Relaxed crystal structures

DyBi2 (Cmce), relaxed in r2SCAN:
{"group": "Cmce", "cell": {"a": 6.428, "b": 6.292, "c": 17.95}, "sites": [["Dy", "8f", 0, 0.1524, 0.1078], ["Bi", "8e", 0.25, 0.3781, 0.25], ["Bi", "8f", 0, 0.1478, 0.4316]]}

DyPo2 (Cmcm), relaxed in r2SCAN:
{"group": "Cmcm", "cell": {"a": 4.378, "b": 14.749, "c": 6.25}, "sites": [["Dy", "4c", 0, 0.1376, 0.25], ["Po", "4c", 0, 0.7879, 0.25], ["Po", "4b", 0, 0.5, 0]]}
